Relaxed structures from a DFT study of gaseous Ir(EtCp); name: (ethylcyclopentadienyl)iridium

They can include metastable forms and fragments. An ion may have rearranged or come apart. Learned potentials proposed many of the starting structures.

The cation of Ir(EtCp) (7 C, 9 H and 1 Ir atoms, charge +1, doublet), relaxed in ωB97X-D3(BJ):
17
pbc="F F F"
Ir 1.154 0.704 -1.222
C -0.851 0.944 -0.384
C 0 0.063 0.417
C -0.27 -1.386 0.7
C -0.609 -2.192 -0.556
C 1.092 0.846 0.956
C 1.019 2.128 0.336
C -0.21 2.199 -0.46
H -1.782 0.661 -0.875
H 0.605 -1.815 1.211
H -1.106 -1.428 1.419
H 0.223 -2.172 -1.283
H -0.784 -3.246 -0.3
H -1.514 -1.818 -1.057
H 1.86 0.492 1.643
H 1.726 2.949 0.471
H -0.554 3.072 -1.016

The anion of Ir(EtCp) (7 C, 9 H and 1 Ir atoms, charge -1, quartet), relaxed in ωB97X-D3(BJ):
17
pbc="F F F"
Ir -0.171 -0.486 -1.987
C -1.014 -1.31 -0.068
C -0.154 -0.201 0.24
C 1.052 -0.254 1.142
C 2.195 0.661 0.702
C -0.73 0.97 -0.364
C -1.931 0.58 -1.048
C -2.108 -0.83 -0.864
H -0.87 -2.335 0.274
H 0.754 0.004 2.178
H 1.411 -1.297 1.173
H 1.886 1.72 0.713
H 3.071 0.559 1.367
H 2.49 0.416 -0.331
H -0.342 1.986 -0.29
H -2.603 1.245 -1.591
H -2.936 -1.428 -1.245
